Relaxed crystal structures

AgSbS16F6 (C2/c), relaxed in r2SCAN+rVV10:
{"group": "C2/c", "cell": {"a": 17.246, "b": 7.803, "c": 15.455, "beta": 102.17}, "sites": [["Ag", "4e", 0, 0.3214, 0.25], ["Sb", "4a", 0, 0, 0], ["S", "8f", 0.0815, 0.4834, 0.1418], ["S", "8f", 0.0961, 0.292, 0.8297], ["S", "8f", 0.1266, 0.2962, 0.7089], ["S", "8f", 0.1362, 0.1352, 0.254], ["S", "8f", 0.145, 0.3502, 0.4413], ["S", "8f", 0.1676, 0.2968, 0.1612], ["S", "8f", 0.1836, 0.4056, 0.9238], ["S", "8f", 0.2052, 0.1818, 0.3776], ["F", "8f", 0.0086, 0.0562, 0.3824], ["F", "8f", 0.0179, 0.2347, 0.9795], ["F", "8f", 0.1104, 0.035, 0.5387]]}

MgSbF5 (P-1), relaxed in r2SCAN+rVV10:
{"group": "P-1", "cell": {"a": 5.194, "b": 5.314, "c": 7.552, "alpha": 104.5, "beta": 104.67, "gamma": 79.23}, "sites": [["Mg", "1a", 0, 0, 0], ["Mg", "1b", 0, 0, 0.5], ["Sb", "2i", 0.4901, 0.5012, 0.2474], ["F", "2i", 0.0781, 0.9533, 0.2555], ["F", "2i", 0.7534, 0.349, 0.082], ["F", "2i", 0.6482, 0.2378, 0.4076], ["F", "2i", 0.3096, 0.1907, 0.0673], ["F", "2i", 0.8187, 0.6815, 0.4062]]}
